Relaxed crystal structures

Zn2SnO4(CO2) (R-3m), relaxed in r2SCAN+rVV10:
{"group": "R-3m", "cell": {"a": 3.235, "c": 44.293}, "sites": [["Zn", "6c", 0, 0, 0.2545], ["Sn", "3a", 0, 0, 0], ["C", "3b", 0, 0, 0.5], ["O", "6c", 0, 0, 0.0791], ["O", "6c", 0, 0, 0.3551], ["O", "6c", 0, 0, 0.4737]]}

Zn2SnO4(CO2) (C2/m), relaxed in r2SCAN+rVV10:
{"group": "C2/m", "cell": {"a": 21.669, "b": 3.14, "c": 6.945, "beta": 110.74}, "sites": [["Sn", "2a", 0, 0, 0], ["Sn", "2d", 0, 0.5, 0.5], ["Zn", "4i", 0.1329, 0.5, 0.3526], ["Zn", "4i", 0.1569, 0, 0.7435], ["C", "4i", 0.2097, 0, 0.198], ["O", "4i", -0.007, 0, 0.2992], ["O", "4i", 0.0635, 0.5, 0.0944], ["O", "4i", 0.1036, 0.5, 0.5861], ["O", "4i", 0.1917, 0, 0.3632], ["O", "4i", 0.1642, 0, 0.0258], ["O", "4i", 0.2712, 0, 0.2272]]}

Zn2SnO4(CO2) (P-1), relaxed in r2SCAN+rVV10:
{"group": "P-1", "cell": {"a": 5.594, "b": 5.063, "c": 29.602, "alpha": 90.41, "beta": 90.66, "gamma": 90.4}, "sites": [["Sn", "1a", 0, 0, 0], ["Sn", "1e", 0.5, 0.5, 0], ["O", "2i", 0.6946, 0.186, 0.0189], ["O", "2i", 0.1949, 0.3159, 0.0191], ["O", "2i", -0.0079, 0.8634, 0.067], ["O", "2i", 0.4929, 0.6409, 0.0674], ["Zn", "2i", 0.5819, 0.0075, 0.0705], ["Zn", "2i", 0.0929, 0.5006, 0.0715], ["O", "2i", 0.8724, 0.3281, 0.1143], ["O", "2i", 0.3659, 0.1882, 0.1126], ["Sn", "2i", 0.062, 0.0012, 0.1313], ["Sn", "2i", 0.565, 0.511, 0.1322], ["O", "2i", 0.7402, 0.8443, 0.149], ["O", "2i", 0.2418, 0.6788, 0.1487], ["O", "2i", 0.0403, 0.1261, 0.2037], ["O", "2i", 0.5356, 0.3895, 0.1997], ["Zn", "2i", 0.665, 0.0397, 0.202], ["Zn", "2i", 0.1737, 0.4817, 0.2016], ["O", "2i", 0.978, 0.6398, 0.2464], ["O", "2i", 0.4811, 0.8799, 0.248], ["Sn", "2i", 0.1545, -0.0346, 0.2639], ["Zn", "2i", 0.6496, 0.5487, 0.2584], ["O", "2i", 0.3343, 0.3595, 0.2931], ["O", "2i", 0.8669, 0.1182, 0.2989], ["C", "2i", 0.2441, 0.4889, 0.3266], ["C", "2i", 0.7537, -0.0176, 0.3294], ["O", "2i", 0.2486, 0.7461, 0.3275], ["O", "2i", 0.7509, 0.7318, 0.3295], ["O", "2i", 0.153, 0.3632, 0.3596], ["O", "2i", 0.6443, 0.1219, 0.3593], ["Zn", "2i", 0.3381, -0.0148, 0.3863], ["Zn", "2i", 0.8297, 0.4872, 0.3839], ["O", "2i", 0.5174, 0.618, 0.411], ["O", "2i", 0.0195, 0.8742, 0.4109], ["C", "2i", 0.4161, 0.4877, 0.4428], ["C", "2i", 0.9172, 0.0073, 0.4424], ["O", "2i", 0.4173, 0.2331, 0.443], ["O", "2i", 0.9167, 0.2624, 0.4422], ["O", "2i", 0.3143, 0.6204, 0.4744], ["O", "2i", 0.8147, 0.8778, 0.4742], ["Zn", "1f", 0.5, 0, 0.5], ["Zn", "1g", 0, 0.5, 0.5]]}

Zn2SnO4(CO2) (P1), relaxed in r2SCAN+rVV10:
{"group": "P1", "cell": {"a": 5.559, "b": 4.893, "c": 31.069, "alpha": 90.28, "beta": 87.13, "gamma": 90.42}, "sites": [["Zn", "1a", 0.995, 0.49, 0], ["Sn", "1a", 0.4845, 0.0327, -0.0027], ["O", "1a", 0.1582, 0.1594, 0.0161], ["O", "1a", 0.6623, 0.3534, 0.0169], ["Sn", "1a", 0.6398, 0.5132, 0.0782], ["Sn", "1a", 0.1299, 0.0079, 0.0783], ["O", "1a", 0.4469, 0.8296, 0.0534], ["O", "1a", 0.943, 0.695, 0.0538], ["O", "1a", 0.8213, 0.1911, 0.103], ["O", "1a", 0.3221, 0.3336, 0.1019], ["Sn", "1a", 0.2864, 0.5126, 0.1626], ["Sn", "1a", 0.7866, 0.0134, 0.1633], ["O", "1a", 0.0984, 0.8344, 0.139], ["O", "1a", 0.597, 0.6936, 0.1385], ["O", "1a", 0.4727, 0.1903, 0.1864], ["O", "1a", -0.0275, 0.34, 0.1866], ["Sn", "1a", 0.9355, 0.5115, 0.2475], ["Sn", "1a", 0.434, 0.0238, 0.2473], ["O", "1a", 0.7512, 0.8395, 0.2247], ["O", "1a", 0.2522, 0.6928, 0.2244], ["O", "1a", 0.1253, 0.1995, 0.2692], ["O", "1a", 0.6257, 0.3369, 0.269], ["O", "1a", 0.9066, 0.6371, 0.3135], ["O", "1a", 0.4063, 0.9019, 0.3134], ["Zn", "1a", 0.5439, 0.547, 0.3184], ["Zn", "1a", 0.0451, 0.9941, 0.319], ["O", "1a", 0.8747, 0.1122, 0.3715], ["O", "1a", 0.374, 0.4273, 0.3705], ["Zn", "1a", 0.5244, 0.0616, 0.3668], ["Zn", "1a", 0.0248, 0.4805, 0.3667], ["O", "1a", 0.8622, 0.6049, 0.4212], ["O", "1a", 0.3635, 0.9372, 0.4212], ["Zn", "1a", 0.5073, 0.5698, 0.4239], ["Zn", "1a", 0.0104, 0.9711, 0.4241], ["O", "1a", 0.8462, 0.1076, 0.4799], ["O", "1a", 0.3425, 0.4312, 0.4765], ["Zn", "1a", 0.4866, 0.0691, 0.476], ["Zn", "1a", -0.0056, 0.4784, 0.4749], ["O", "1a", 0.7916, 0.6234, 0.5223], ["O", "1a", 0.292, 0.9101, 0.5229], ["Sn", "1a", 0.953, 0.968, 0.5389], ["Zn", "1a", 0.4488, 0.5615, 0.5345], ["O", "1a", 0.1327, 0.3662, 0.5686], ["O", "1a", 0.658, 0.1349, 0.5727], ["C", "1a", 0.0305, 0.4976, 0.6003], ["C", "1a", 0.5365, 0.9965, 0.6022], ["O", "1a", 0.0289, 0.7639, 0.6007], ["O", "1a", 0.5301, 0.7369, 0.6019], ["O", "1a", 0.9307, 0.3687, 0.6323], ["O", "1a", 0.4231, 0.1386, 0.6317], ["Zn", "1a", 0.0989, 1.002, 0.6572], ["Zn", "1a", 0.5948, 0.5016, 0.6558], ["O", "1a", 0.2673, 0.6374, 0.6816], ["O", "1a", 0.7682, 0.8746, 0.6814], ["C", "1a", 0.1595, 0.5037, 0.7126], ["C", "1a", 0.6601, 0.0103, 0.7122], ["O", "1a", 0.1601, 0.2405, 0.7127], ["O", "1a", 0.6601, 0.2736, 0.712], ["O", "1a", 0.0512, 0.6387, 0.7434], ["O", "1a", 0.5519, 0.8771, 0.7432], ["Zn", "1a", 0.2224, 0.0083, 0.768], ["Zn", "1a", 0.7227, 0.5086, 0.768], ["O", "1a", 0.3945, 0.3784, 0.7928], ["O", "1a", 0.8938, 0.1403, 0.7931], ["C", "1a", 0.2864, 0.5137, 0.8236], ["C", "1a", 0.7854, 1.0066, 0.824], ["O", "1a", 0.2854, 0.7768, 0.8234], ["O", "1a", 0.7856, 0.7434, 0.8241], ["O", "1a", 0.1788, 0.3801, 0.8546], ["O", "1a", 0.6771, 0.1422, 0.8548], ["Zn", "1a", 0.3461, 0.0166, 0.8787], ["Zn", "1a", 0.8519, 0.5147, 0.8803], ["O", "1a", 0.5166, 0.6472, 0.9036], ["O", "1a", 0.0235, 0.8799, 0.9046], ["C", "1a", 0.4161, 0.521, 0.9357], ["C", "1a", 0.9079, 0.0202, 0.9342], ["O", "1a", 0.4142, 0.2556, 0.9361], ["O", "1a", 0.9111, 0.2798, 0.9345], ["O", "1a", 0.3144, 0.6585, 0.967], ["O", "1a", 0.7888, 0.8783, 0.9635]]}

Zn2SnO4(CO2) (P-1), relaxed in r2SCAN+rVV10:
{"group": "P-1", "cell": {"a": 5.628, "b": 4.904, "c": 31.472, "alpha": 90.24, "beta": 92.61, "gamma": 89.98}, "sites": [["Sn", "2i", 0.8498, 0.0016, 0.0416], ["Sn", "2i", 0.3507, 0.5001, 0.0418], ["O", "2i", 0.6463, 0.3205, 0.0177], ["O", "2i", 0.1466, 0.1802, 0.0179], ["O", "2i", 0.0526, 0.68, 0.0647], ["O", "2i", 0.553, 0.8231, 0.0649], ["Sn", "2i", 0.5461, -0.0015, 0.1248], ["Sn", "2i", 0.0426, 0.5096, 0.1244], ["O", "2i", 0.3449, 0.3209, 0.1021], ["O", "2i", 0.8454, 0.1846, 0.1017], ["O", "2i", 0.7575, 0.6984, 0.1467], ["O", "2i", 0.2578, 0.8086, 0.1464], ["O", "2i", 0.5479, 0.1322, 0.1896], ["O", "2i", 0.037, 0.3739, 0.1887], ["Zn", "2i", 0.1961, 0.0297, 0.1935], ["Zn", "2i", 0.6786, 0.4911, 0.1947], ["O", "2i", 0.5252, 0.635, 0.2422], ["O", "2i", 0.0511, 0.9093, 0.2452], ["Zn", "2i", 0.1993, 0.5454, 0.2368], ["Zn", "2i", 0.7088, 0.9645, 0.2416], ["Zn", "2i", 0.2648, 0.0085, 0.2919], ["O", "2i", 0.1489, 0.3904, 0.2976], ["O", "2i", 0.6063, 0.0981, 0.3012], ["C", "2i", 0.2128, 0.5016, 0.3335], ["C", "2i", 0.7012, -0.0267, 0.3351], ["O", "2i", 0.1897, 0.7612, 0.3383], ["O", "2i", 0.6823, 0.7205, 0.3386], ["O", "2i", 0.2993, 0.3534, 0.3638], ["O", "2i", 0.812, 0.1272, 0.3632], ["Zn", "2i", 0.1202, -0.0131, 0.3931], ["Zn", "2i", 0.6365, 0.4808, 0.3889], ["O", "2i", 0.9588, 0.6226, 0.4155], ["O", "2i", 0.4534, 0.8684, 0.4153], ["C", "2i", 0.0667, 0.4917, 0.4458], ["C", "2i", 0.564, 0.0031, 0.445], ["O", "2i", 0.0667, 0.2283, 0.4459], ["O", "2i", 0.5678, 0.2673, 0.4445], ["O", "2i", 0.1738, 0.6266, 0.4761], ["O", "2i", 0.6724, 0.8718, 0.4756], ["Zn", "1b", 0, 0, 0.5], ["Zn", "1h", 0.5, 0.5, 0.5]]}

Zn2O(CO3) (Cmcm), relaxed in r2SCAN+rVV10:
{"group": "Cmcm", "cell": {"a": 3.139, "b": 14.157, "c": 6.54}, "sites": [["Zn", "4a", 0, 0, 0], ["Zn", "4c", 0, 0.3467, 0.25], ["C", "4c", 0, 0.6581, 0.25], ["O", "4c", 0, 0.7493, 0.25], ["O", "4c", 0, 0.9365, 0.25], ["O", "8f", 0, 0.3873, 0.5799]]}

Zn2SnO4(CO2) (P2/m), relaxed in r2SCAN+rVV10:
{"group": "P2/m", "cell": {"a": 6.699, "b": 3.171, "c": 41.295, "beta": 90.16}, "sites": [["Sn", "2m", 0.251, 0, 0.0429], ["Sn", "2n", 0.751, 0.5, 0.0384], ["O", "2m", 0.946, 0, 0.0397], ["O", "2m", 0.5559, 0, 0.04], ["O", "2n", 0.2511, 0.5, 0.011], ["O", "2n", 0.2503, 0.5, 0.075], ["Sn", "2m", 0.7539, 0, 0.1195], ["Sn", "2n", 0.261, 0.5, 0.1257], ["O", "2m", 0.0622, 0, 0.1254], ["O", "2m", 0.45, 0, 0.1235], ["O", "2n", 0.7539, 0.5, 0.0879], ["O", "2n", 0.754, 0.5, 0.1503], ["O", "2n", 0.2391, 0.5, 0.177], ["Zn", "2n", 0.9561, 0.5, 0.1813], ["Zn", "2m", 0.3046, 0, 0.2079], ["C", "2m", 0.7271, 0, 0.2205], ["O", "2m", 0.9152, 0, 0.2103], ["O", "2m", 0.5904, 0, 0.2001], ["O", "2m", 0.6984, 0, 0.2511], ["O", "2n", 0.2701, 0.5, 0.2436], ["C", "2n", 0.2581, 0.5, 0.2749], ["O", "2n", 0.0849, 0.5, 0.2891], ["O", "2n", 0.4162, 0.5, 0.2927], ["Zn", "2n", 0.7301, 0.5, 0.2825], ["O", "2m", 0.7538, 0, 0.3121], ["Zn", "2m", 1.0174, 0, 0.3272], ["Zn", "2m", 0.5092, 0, 0.3345], ["O", "2m", 0.251, 0, 0.3522], ["C", "2n", 0.7568, 0.5, 0.3842], ["O", "2n", 0.9213, 0.5, 0.3686], ["O", "2n", 0.587, 0.5, 0.3692], ["O", "2n", 0.7582, 0.5, 0.4156], ["Zn", "2n", 0.2321, 0.5, 0.3827], ["O", "2m", 0.2459, 0, 0.4159], ["C", "2m", 0.2483, 0, 0.4472], ["O", "2m", 0.0823, 0, 0.4628], ["O", "2m", 0.4162, 0, 0.4624], ["Zn", "2m", 0.7502, 0, 0.4487], ["O", "2n", 0.7492, 0.5, 0.4788], ["Zn", "1f", 0, 0.5, 0.5], ["Zn", "1h", 0.5, 0.5, 0.5]]}

Zn2SnO4(CO2) (P-1), relaxed in r2SCAN+rVV10:
{"group": "P-1", "cell": {"a": 5.354, "b": 5.258, "c": 9.795, "alpha": 101.22, "beta": 88.14, "gamma": 120.02}, "sites": [["Sn", "2i", 0.3299, 0.6623, -0.0043], ["O", "2i", 0.3908, 0.0558, 0.1322], ["O", "2i", 0.0207, 0.407, 0.1157], ["O", "2i", 0.6714, 0.713, 0.1069], ["Zn", "2i", 0.0343, 0.0842, 0.1646], ["O", "2i", 0.0379, 0.0001, 0.3541], ["C", "2i", 0.7893, 0.7751, 0.378], ["O", "2i", 0.5773, 0.8261, 0.4069], ["O", "2i", 0.7665, 0.5259, 0.3772], ["Zn", "2i", 0.4628, 0.1046, 0.3597]]}

Zn2SnO4(CO2) (P-1), relaxed in r2SCAN+rVV10:
{"group": "P-1", "cell": {"a": 5.685, "b": 4.864, "c": 23.777, "alpha": 81.85, "beta": 98.44, "gamma": 90.16}, "sites": [["Sn", "1a", 0, 0, 0], ["Sn", "1e", 0.5, 0.5, 0], ["O", "2i", 0.2245, 0.6656, 0.0335], ["O", "2i", 0.7303, 0.7863, 0.0338], ["Sn", "2i", 0.7572, 0.9346, 0.1122], ["Sn", "2i", 0.2402, 0.425, 0.1141], ["O", "2i", 0.5214, 0.251, 0.0797], ["O", "2i", 0.0252, 0.1452, 0.0786], ["O", "2i", 0.9983, 0.6273, 0.1498], ["O", "2i", 0.5037, 0.6782, 0.1404], ["O", "2i", 0.7816, 0.0366, 0.1962], ["O", "2i", 0.2802, 0.1994, 0.1957], ["Zn", "2i", 0.4293, 0.8592, 0.2033], ["Zn", "2i", 0.7786, 0.4236, 0.1954], ["O", "2i", 0.6239, 0.5643, 0.2536], ["Zn", "2i", 0.846, 0.8657, 0.2776], ["Zn", "2i", 0.3689, 0.3285, 0.2713], ["O", "2i", 0.0629, 0.2423, 0.3038], ["O", "2i", 0.563, 0.9944, 0.3137], ["C", "2i", 0.0027, 0.3491, 0.3469], ["C", "2i", 0.4965, 0.8332, 0.3566], ["O", "2i", 0.0141, 0.6156, 0.3469], ["O", "2i", 0.5046, 0.5724, 0.359], ["O", "2i", 0.9335, 0.1908, 0.3887], ["O", "2i", 0.4198, 0.9538, 0.3957], ["Zn", "2i", 0.1262, 0.7944, 0.4259], ["Zn", "2i", 0.6264, 0.294, 0.4267], ["O", "2i", 0.3184, 0.4059, 0.4606], ["O", "2i", 0.8302, 0.6487, 0.4576], ["C", "2i", 0.2449, 0.2447, 0.5015], ["O", "2i", 0.2463, 0.9785, 0.5018]]}

Zn2SnO4(CO2) (P21/m), relaxed in r2SCAN+rVV10:
{"group": "P2_1/m", "cell": {"a": 8.286, "b": 3.725, "c": 9.626, "beta": 124.44}, "sites": [["Sn", "2e", 0.1939, 0.25, -0.1267], ["Zn", "2e", 1.1383, 0.25, 0.3854], ["Zn", "2e", 0.7554, 0.25, 0.8214], ["C", "2e", 0.3677, 0.25, 0.7065], ["O", "2e", 0.4663, 0.25, 0.6426], ["O", "2e", 0.4491, 0.25, 0.8682], ["O", "2e", 0.1797, 0.25, 0.6093], ["O", "2e", 0.2121, 0.25, 0.0865], ["O", "2e", 0.8491, 0.25, 0.194], ["O", "2e", 0.8796, 0.25, 0.6998]]}

Zn2SnO4(CO2) (P21/m), relaxed in r2SCAN+rVV10:
{"group": "P2_1/m", "cell": {"a": 5.277, "b": 3.193, "c": 13.225, "beta": 97.15}, "sites": [["Zn", "2e", 0.1395, 0.25, 0.433], ["Zn", "2e", 0.7196, 0.25, 0.0873], ["Sn", "2e", 0.3952, 0.25, 0.6866], ["C", "2e", 0.803, 0.25, 0.8761], ["O", "2e", 0.0361, 0.25, 0.9193], ["O", "2e", 0.0749, 0.25, 0.5848], ["O", "2e", 0.4657, 0.25, 0.3904], ["O", "2e", 0.6191, 0.25, 0.9344], ["O", "2e", 0.7128, 0.25, 0.2304], ["O", "2e", 0.7568, 0.25, 0.7804]]}

Zn2SnO4 (C2/m), relaxed in r2SCAN+rVV10:
{"group": "C2/m", "cell": {"a": 10.693, "b": 3.215, "c": 5.218, "beta": 109.45}, "sites": [["Sn", "2a", 0, 0, 0], ["Zn", "4i", 0.3318, 0, 0.3894], ["O", "4i", 0.1391, 0, 0.3805], ["O", "4i", 0.0988, 0.5, 0.898]]}
